Relaxed structures: Pmc21 ScAlN2(100) [wurtzite (11-20)] on Pna21 ZnSiN2(120)

2 cells of ScAlN2(100) on 1 of ZnSiN2(120), with [001] along [001]; the film is strained by +2.9% and +1.7% in the plane and −1.7% along its normal. The learned potential PET-MAD placed the film on the substrate, for up to three pairs of terminations. DFT then relaxed up to 6 Å on each side of the interface, with the rest of the substrate held and the rest of the film rigid, and the same atoms of each slab alone.

The interface (24 Al, 104 N, 24 Sc, 28 Si and 28 Zn atoms), relaxed in r2SCAN+rVV10:
208
Lattice="5.0186 0 0 0 12.1801 0 0 0 50.4" pbc="T T F"
N 3.226 1.044 6.61
N 2.989 9.903 6.737
N 3.272 4.251 6.961
Zn 4.835 10.136 7
N 2.982 7.072 7.09
Zn 4.889 7.108 7.108
Si 4.744 1.057 7.153
Si 4.873 4.071 7.198
Zn 2.453 11.615 7.393
N 0.505 2.55 7.506
Zn 2.483 2.528 7.596
N 0.779 5.401 7.604
Si 2.526 5.588 7.737
Si 2.53 8.623 7.718
N 0.499 11.882 7.819
N 0.771 8.62 7.95
N 3.276 8.717 9.34
N 2.964 5.45 9.453
Si 5.004 8.747 9.514
Si 5.011 11.761 9.526
Zn 4.988 5.671 9.608
N 3.297 11.938 9.588
N 2.979 2.573 9.72
Zn 4.991 2.558 9.658
N 0.497 10.256 10.223
N 0.784 0.885 10.358
Si 2.529 1.035 10.431
Si 2.513 4.092 10.441
Zn 2.518 7.208 10.412
Zn 2.533 10.252 10.391
N 0.488 7.388 10.499
N 0.767 4.111 10.624
N 3.28 4.243 11.993
N 2.985 0.962 12.128
Zn 0 1.159 12.21
Si 5.015 4.251 12.179
Si 5.015 7.296 12.178
Zn 0 10.291 12.204
N 3.28 7.456 12.273
N 2.985 10.27 12.416
N 0.476 5.775 12.891
N 0.771 8.589 13.034
Zn 2.51 2.705 13.097
Zn 2.51 5.754 13.103
Si 2.506 8.749 13.13
Si 2.506 11.793 13.129
N 0.476 2.902 13.179
N 0.771 11.801 13.315
N 3.28 11.934 14.673
N 2.985 8.653 14.809
Si 5.015 2.806 14.858
Zn 0 5.801 14.885
Zn 0 8.85 14.891
Si 5.015 11.942 14.859
N 3.28 2.966 14.954
N 2.985 5.78 15.097
N 0.476 1.286 15.572
N 0.771 4.099 15.715
Zn 2.51 1.264 15.784
Si 2.506 4.26 15.81
Si 2.506 7.304 15.809
Zn 2.51 10.396 15.778
N 0.476 10.593 15.86
N 0.771 7.312 15.995
N 3.28 7.445 17.354
N 2.985 4.164 17.49
Si 5.015 7.453 17.54
Si 5.015 10.497 17.539
Zn 0 1.312 17.566
Zn 0 4.361 17.572
N 3.28 10.657 17.634
N 2.985 1.291 17.778
N 0.476 8.976 18.252
N 0.771 11.79 18.396
Si 2.506 2.814 18.49
Zn 2.51 5.907 18.458
N 0.476 6.104 18.54
Zn 2.51 8.955 18.465
Si 2.506 11.95 18.491
N 0.771 2.822 18.676
N 3.281 2.954 20.041
Si 0.004 2.963 20.234
Si 0.019 6.008 20.229
N 2.978 11.87 20.182
N 3.293 6.156 20.308
Zn 0.018 8.995 20.254
Zn 5.016 12.051 20.259
N 3.004 8.992 20.415
N 0.486 4.485 20.96
Zn 2.489 1.452 21.135
Zn 2.514 4.446 21.1
N 0.799 7.291 21.083
Si 2.526 7.492 21.114
N 0.446 1.62 21.241
Si 2.488 10.486 21.155
N 0.756 10.514 21.311
N 3.262 10.591 22.71
N 3.063 7.384 22.787
Si 5.015 10.607 22.906
Si 5.005 1.493 22.951
Zn 0.017 4.509 23.029
N 3.263 1.711 23.114
Zn 0.039 7.563 23.056
N 3.04 4.447 23.205
Zn 2.41 0.008 23.362
Si 2.354 5.982 23.368
N 0.502 12.149 23.563
N 0.71 2.792 23.797
N 0.441 9.285 23.845
Si 2.41 2.953 24.045
Zn 2.406 9.031 24.014
N 0.879 6.017 24.073
N 2.631 3.103 25.746
Sc 4.819 3.038 25.889
Sc 4.767 9.16 25.902
N 2.663 9.216 25.968
Sc 1.93 5.248 26.083
Sc 2.032 11.226 26.08
N 0.187 10.96 26.647
N 0.153 4.788 26.74
N 2.76 0.364 27.514
N 0.264 1.916 27.487
Al 2.136 2.126 27.55
N 2.74 6.444 27.537
N 0.262 7.992 27.534
Al 2.137 8.248 27.56
Al 4.625 0.172 27.715
Al 4.603 6.271 27.752
Sc 4.75 3.351 29.042
N 2.536 3.258 29.069
N 2.534 9.36 29.12
Sc 4.744 9.425 29.06
Sc 2.164 5.426 29.263
Sc 2.171 11.517 29.254
N 0.015 5.46 29.408
N 0.025 11.567 29.386
Al 4.585 0.488 30.822
N 2.687 0.598 30.823
N 0.177 2.289 30.822
Al 2.075 2.399 30.823
Al 4.585 6.578 30.822
N 2.687 6.688 30.823
N 0.177 8.38 30.822
Al 2.075 8.489 30.823
N 2.502 3.384 32.455
Sc 4.67 3.435 32.455
Sc 2.163 5.542 32.455
N 5.013 5.593 32.455
N 2.502 9.474 32.455
Sc 4.67 9.525 32.455
Sc 2.163 11.632 32.455
N 5.013 11.683 32.455
Al 4.585 0.488 34.087
N 2.687 0.598 34.088
N 0.177 2.289 34.087
Al 2.075 2.399 34.088
Al 4.585 6.578 34.087
N 2.687 6.688 34.088
N 0.177 8.38 34.087
Al 2.075 8.489 34.088
N 2.502 3.384 35.72
Sc 4.67 3.435 35.72
Sc 2.163 5.542 35.72
N 5.013 5.593 35.719
N 2.502 9.474 35.72
Sc 4.67 9.525 35.72
Sc 2.163 11.632 35.72
N 5.013 11.683 35.719
Al 4.585 0.488 37.352
N 2.687 0.598 37.353
N 0.177 2.289 37.352
Al 2.075 2.399 37.353
Al 4.585 6.578 37.352
N 2.687 6.688 37.353
N 0.177 8.38 37.352
Al 2.075 8.489 37.353
N 2.502 3.384 38.985
Sc 4.67 3.435 38.985
Sc 2.163 5.542 38.985
N 5.013 5.593 38.984
N 2.502 9.474 38.985
Sc 4.67 9.525 38.985
Sc 2.163 11.632 38.985
N 5.013 11.683 38.984
Al 4.588 0.495 40.576
N 2.689 0.596 40.629
N 0.179 2.291 40.629
Al 2.078 2.393 40.577
Al 4.588 6.585 40.576
N 2.689 6.686 40.629
N 0.179 8.381 40.629
Al 2.078 8.483 40.577
N 2.528 3.368 42.21
N 0.019 5.611 42.209
N 2.528 9.458 42.21
N 0.019 11.701 42.209
Sc 4.682 3.464 42.298
Sc 2.173 5.514 42.299
Sc 4.682 9.554 42.298
Sc 2.173 11.604 42.299
Al 4.502 0.713 43.541
Al 1.993 2.176 43.543
Al 4.502 6.803 43.541
Al 1.993 8.266 43.543
N 2.746 0.581 43.844
N 0.237 2.306 43.845
N 2.746 6.671 43.844
N 0.237 8.396 43.845

The strained slab of Pmc21 ScAlN2(100) [wurtzite (11-20)] alone (24 Al, 48 N and 24 Sc atoms), relaxed in r2SCAN+rVV10:
96
Lattice="5.0186 0 0 0 12.1801 0 0 0 32" pbc="T T F"
Sc 4.67 3.522 7.064
Sc 2.16 5.539 7.067
Sc 4.669 9.63 7.066
Sc 2.161 11.647 7.065
N 2.607 3.564 7.211
N 0.098 5.493 7.222
N 2.608 9.676 7.222
N 0.097 11.605 7.211
N 2.708 0.661 8.638
N 0.197 2.329 8.637
N 2.707 6.75 8.631
N 0.198 8.42 8.63
Al 4.611 0.514 8.692
Al 2.101 2.475 8.692
Al 4.611 6.604 8.689
Al 2.102 8.566 8.689
N 2.513 3.433 10.339
Sc 4.682 3.488 10.299
Sc 2.173 5.597 10.299
N 0.004 5.652 10.34
N 2.513 9.519 10.339
Sc 4.682 9.574 10.298
N 0.004 11.738 10.339
Sc 2.173 11.683 10.3
Al 4.578 0.541 11.941
N 2.68 0.651 11.943
N 0.17 2.342 11.941
Al 2.068 2.452 11.943
Al 4.578 6.631 11.941
N 2.68 6.741 11.943
N 0.17 8.432 11.941
Al 2.068 8.542 11.943
N 2.495 3.437 13.575
Sc 4.663 3.487 13.574
Sc 2.156 5.595 13.574
N 5.006 5.646 13.574
N 2.495 9.527 13.575
Sc 4.663 9.578 13.574
Sc 2.156 11.685 13.574
N 5.006 11.736 13.574
Al 4.578 0.541 15.206
N 2.68 0.651 15.208
N 0.17 2.342 15.206
Al 2.068 2.452 15.207
Al 4.578 6.631 15.206
N 2.68 6.741 15.208
N 0.17 8.432 15.206
Al 2.068 8.542 15.207
N 2.495 3.437 16.84
Sc 4.663 3.487 16.839
Sc 2.156 5.595 16.839
N 5.006 5.646 16.839
N 2.495 9.527 16.84
Sc 4.663 9.578 16.839
Sc 2.156 11.685 16.839
N 5.006 11.736 16.839
Al 4.578 0.541 18.471
N 2.68 0.651 18.473
N 0.17 2.342 18.471
Al 2.068 2.452 18.472
Al 4.578 6.631 18.471
N 2.68 6.741 18.473
N 0.17 8.432 18.471
Al 2.068 8.542 18.472
N 2.495 3.437 20.105
Sc 4.663 3.487 20.104
Sc 2.156 5.595 20.104
N 5.006 5.646 20.104
N 2.495 9.527 20.105
Sc 4.663 9.578 20.104
Sc 2.156 11.685 20.104
N 5.006 11.736 20.104
Al 4.581 0.547 21.695
N 2.682 0.649 21.748
N 0.172 2.344 21.748
Al 2.071 2.445 21.696
Al 4.581 6.638 21.695
N 2.682 6.739 21.748
N 0.172 8.434 21.748
Al 2.071 8.536 21.696
N 2.521 3.421 23.33
N 0.012 5.664 23.329
N 2.521 9.511 23.33
N 0.012 11.754 23.329
Sc 4.675 3.516 23.418
Sc 2.166 5.567 23.419
Sc 4.675 9.607 23.418
Sc 2.166 11.657 23.419
Al 4.495 0.766 24.661
Al 1.986 2.228 24.662
Al 4.495 6.856 24.661
Al 1.986 8.319 24.662
N 2.739 0.634 24.964
N 0.23 2.359 24.964
N 2.739 6.724 24.964
N 0.23 8.449 24.964

The interface (24 Al, 104 N, 24 Sc, 28 Si and 28 Zn atoms), relaxed in r2SCAN+rVV10:
208
Lattice="5.0186 0 0 0 12.1801 0 0 0 50.4" pbc="T T F"
N 3.226 1.044 6.682
N 2.989 9.903 6.808
N 3.272 4.251 7.033
Zn 4.835 10.136 7.072
Si 4.744 1.057 7.224
N 2.982 7.072 7.162
Zn 4.889 7.108 7.18
Si 4.873 4.071 7.269
Zn 2.453 11.615 7.464
N 0.505 2.55 7.578
Zn 2.483 2.528 7.668
N 0.779 5.401 7.675
Si 2.526 5.588 7.808
Si 2.53 8.623 7.79
N 0.499 11.882 7.891
N 0.771 8.62 8.022
N 3.276 8.717 9.412
N 2.964 5.45 9.525
Si 5.004 8.747 9.585
Si 5.011 11.761 9.598
Zn 4.991 2.558 9.729
Zn 4.988 5.671 9.68
N 3.297 11.938 9.66
N 2.979 2.573 9.792
N 0.497 10.256 10.295
N 0.784 0.885 10.43
Si 2.529 1.035 10.502
Si 2.513 4.092 10.512
Zn 2.518 7.208 10.484
Zn 2.533 10.252 10.462
N 0.488 7.388 10.57
N 0.767 4.111 10.695
N 3.28 4.243 12.064
N 2.985 0.962 12.2
Si 5.015 7.296 12.249
Zn 0 1.159 12.282
Si 5.015 4.251 12.25
N 3.28 7.456 12.345
Zn 0 10.291 12.276
N 2.985 10.27 12.488
N 0.476 5.775 12.963
N 0.771 8.589 13.106
Zn 2.51 2.705 13.169
Zn 2.51 5.754 13.175
Si 2.506 8.749 13.201
Si 2.506 11.793 13.2
N 0.476 2.902 13.251
N 0.771 11.801 13.386
N 3.28 11.934 14.745
Si 5.015 2.806 14.93
N 2.985 8.653 14.881
Si 5.015 11.942 14.931
N 3.28 2.966 15.025
Zn 0 5.801 14.957
Zn 0 8.85 14.963
N 2.985 5.78 15.169
N 0.476 1.286 15.643
N 0.771 4.099 15.787
Zn 2.51 10.396 15.849
Zn 2.51 1.264 15.855
Si 2.506 4.26 15.882
Si 2.506 7.304 15.881
N 0.476 10.593 15.931
N 0.771 7.312 16.067
N 3.28 7.445 17.425
Zn 0 1.312 17.637
N 2.985 4.164 17.561
Zn 0 4.361 17.643
Si 5.015 7.453 17.612
Si 5.015 10.497 17.611
N 3.28 10.657 17.706
N 2.985 1.291 17.849
N 0.476 8.976 18.324
Zn 2.51 5.907 18.53
Zn 2.51 8.955 18.536
N 0.771 11.79 18.467
Si 2.506 2.814 18.562
N 0.476 6.104 18.612
Si 2.506 11.95 18.563
N 0.771 2.822 18.748
N 3.282 2.94 20.101
Si 5.015 2.973 20.288
Si 5.009 6.024 20.296
Zn 0.005 8.964 20.328
N 2.992 11.866 20.253
N 3.274 6.181 20.371
Zn 0.022 12.054 20.358
N 2.992 8.964 20.502
N 0.467 4.493 20.981
Zn 2.486 4.475 21.124
Zn 2.518 1.444 21.212
N 0.758 7.274 21.216
Si 2.496 7.465 21.24
Si 2.51 10.475 21.216
N 0.486 1.678 21.335
N 0.777 10.469 21.383
N 3.3 10.602 22.763
Zn 0 4.513 22.934
N 2.985 7.392 22.913
Si 0.036 1.505 23.034
N 2.985 4.477 23.041
Si 0.032 10.608 22.965
N 3.314 1.699 23.191
Zn 5.015 7.534 23.195
N 0.512 12.155 23.523
Zn 2.424 12.166 23.544
Si 2.544 6.004 23.834
N 0.812 2.784 24.005
Si 2.568 3.064 23.953
Zn 2.518 9.11 23.962
N 0.51 9.278 23.981
N 0.776 5.854 24.173
N 3.204 3.39 25.588
N 0.736 5.225 25.617
Al 0.109 3.39 25.682
Al 0.073 9.56 25.786
N 3.224 9.566 25.805
Al 2.688 5.241 26.008
N 0.759 11.212 26.141
Al 2.51 11.139 26.334
Sc 2.682 2.322 27.34
N 0.543 2.509 27.331
Sc 0.195 6.337 27.336
N 0.518 8.428 27.384
Sc 2.705 8.351 27.358
Sc 0.191 0.293 27.468
N 3.075 6.208 27.534
N 3.044 0.23 27.567
Al 0.085 3.397 29.02
N 3.196 3.464 28.997
N 0.693 5.187 29.018
Al 0.09 9.455 29.017
N 3.191 9.562 28.996
Al 2.588 5.265 29.103
N 0.692 11.247 29.115
Al 2.579 11.358 29.145
Sc 0.171 0.24 30.675
N 3.021 0.189 30.676
Sc 2.682 2.347 30.676
N 0.513 2.398 30.675
Sc 0.171 6.33 30.675
N 3.021 6.279 30.676
Sc 2.682 8.437 30.676
N 0.513 8.488 30.675
Al 0.085 3.383 32.307
N 3.206 3.493 32.309
N 0.696 5.184 32.308
Al 2.593 5.294 32.309
Al 0.085 9.473 32.307
N 3.206 9.583 32.309
N 0.696 11.274 32.308
Al 2.593 11.384 32.309
Sc 0.171 0.24 33.941
N 3.021 0.189 33.941
Sc 2.682 2.347 33.941
N 0.513 2.398 33.94
Sc 0.171 6.33 33.941
N 3.021 6.279 33.941
Sc 2.682 8.437 33.941
N 0.513 8.488 33.94
Al 0.085 3.383 35.572
N 3.206 3.493 35.574
N 0.696 5.184 35.573
Al 2.593 5.294 35.574
Al 0.085 9.473 35.572
N 3.206 9.583 35.574
N 0.696 11.274 35.573
Al 2.593 11.384 35.574
Sc 0.171 0.24 37.205
N 3.021 0.189 37.206
Sc 2.682 2.347 37.206
N 0.513 2.398 37.205
Sc 0.171 6.33 37.205
N 3.021 6.279 37.206
Sc 2.682 8.437 37.206
N 0.513 8.488 37.205
Al 0.085 3.383 38.837
N 3.206 3.493 38.839
N 0.696 5.184 38.837
Al 2.593 5.294 38.839
Al 0.085 9.473 38.837
N 3.206 9.583 38.839
N 0.696 11.274 38.837
Al 2.593 11.384 38.839
N 3.034 0.186 40.437
N 0.526 2.404 40.438
N 3.034 6.276 40.437
N 0.526 8.494 40.438
Sc 0.182 0.238 40.474
Sc 2.692 2.351 40.477
Sc 0.182 6.328 40.474
Sc 2.692 8.441 40.477
Al 0.13 3.352 42.102
Al 2.637 5.33 42.102
Al 0.13 9.442 42.102
Al 2.637 11.42 42.102
N 3.237 3.505 42.154
N 0.726 5.177 42.153
N 3.237 9.595 42.154
N 0.726 11.267 42.153
N 3.128 0.329 43.579
N 0.622 2.265 43.581
N 3.128 6.419 43.579
N 0.622 8.355 43.581
Sc 0.19 0.286 43.741
Sc 2.7 2.308 43.742
Sc 0.19 6.377 43.741
Sc 2.7 8.398 43.742

The strained slab of Pmc21 ScAlN2(100) [wurtzite (11-20)] alone (24 Al, 48 N and 24 Sc atoms), relaxed in r2SCAN+rVV10:
96
Lattice="5.0186 0 0 0 12.1801 0 0 0 32" pbc="T T F"
N 3.252 3.483 7.038
N 0.743 5.207 7.038
N 3.252 9.573 7.038
N 0.743 11.297 7.037
Al 5.012 3.606 7.32
Al 2.503 5.084 7.32
Al 5.013 9.696 7.32
Al 2.503 11.174 7.32
Sc 0.178 0.28 8.581
Sc 2.687 2.319 8.581
Sc 0.178 6.37 8.581
Sc 2.687 8.409 8.581
N 3.039 0.177 8.671
N 0.529 2.422 8.671
N 3.039 6.267 8.671
N 0.53 8.512 8.67
Al 0.073 3.399 10.301
N 3.189 3.493 10.26
N 0.679 5.197 10.26
Al 2.582 5.291 10.301
Al 0.074 9.489 10.301
N 3.189 9.583 10.26
N 0.679 11.287 10.26
Al 2.582 11.381 10.301
Sc 0.162 0.246 11.896
N 3.013 0.195 11.897
N 0.505 2.405 11.896
Sc 2.674 2.354 11.897
Sc 0.162 6.336 11.896
N 3.013 6.285 11.897
Sc 2.674 8.444 11.897
N 0.505 8.495 11.896
Al 0.076 3.39 13.528
N 3.198 3.5 13.53
N 0.688 5.191 13.529
Al 2.585 5.301 13.53
Al 0.076 9.48 13.528
N 3.198 9.59 13.53
N 0.688 11.281 13.529
Al 2.585 11.391 13.53
Sc 0.162 0.246 15.161
N 3.013 0.195 15.162
N 0.505 2.405 15.161
Sc 2.674 2.354 15.162
Sc 0.162 6.336 15.161
N 3.013 6.285 15.162
Sc 2.674 8.444 15.162
N 0.505 8.495 15.161
Al 0.076 3.39 16.793
N 3.198 3.5 16.795
N 0.688 5.191 16.794
Al 2.585 5.301 16.795
Al 0.076 9.48 16.793
N 3.198 9.59 16.795
N 0.688 11.281 16.794
Al 2.585 11.391 16.795
Sc 0.162 0.246 18.426
N 3.013 0.195 18.427
N 0.505 2.405 18.426
Sc 2.674 2.354 18.427
Sc 0.162 6.336 18.426
N 3.013 6.285 18.427
Sc 2.674 8.444 18.427
N 0.505 8.495 18.426
Al 0.076 3.39 20.058
N 3.198 3.5 20.06
N 0.688 5.191 20.058
Al 2.585 5.301 20.06
Al 0.076 9.48 20.058
N 3.198 9.59 20.06
N 0.688 11.281 20.058
Al 2.585 11.391 20.06
Sc 0.173 0.245 21.695
N 3.025 0.193 21.658
N 0.517 2.411 21.659
Sc 2.684 2.357 21.698
Sc 0.173 6.335 21.695
N 3.025 6.283 21.658
Sc 2.684 8.447 21.698
N 0.517 8.501 21.659
Al 0.121 3.359 23.323
Al 2.629 5.337 23.323
Al 0.121 9.449 23.323
Al 2.629 11.427 23.323
N 3.229 3.512 23.375
N 0.718 5.184 23.374
N 3.229 9.602 23.375
N 0.718 11.274 23.374
N 3.12 0.336 24.8
N 0.614 2.272 24.802
N 3.12 6.426 24.8
N 0.614 8.362 24.802
Sc 0.181 0.293 24.962
Sc 2.692 2.315 24.963
Sc 0.181 6.383 24.962
Sc 2.692 8.405 24.963
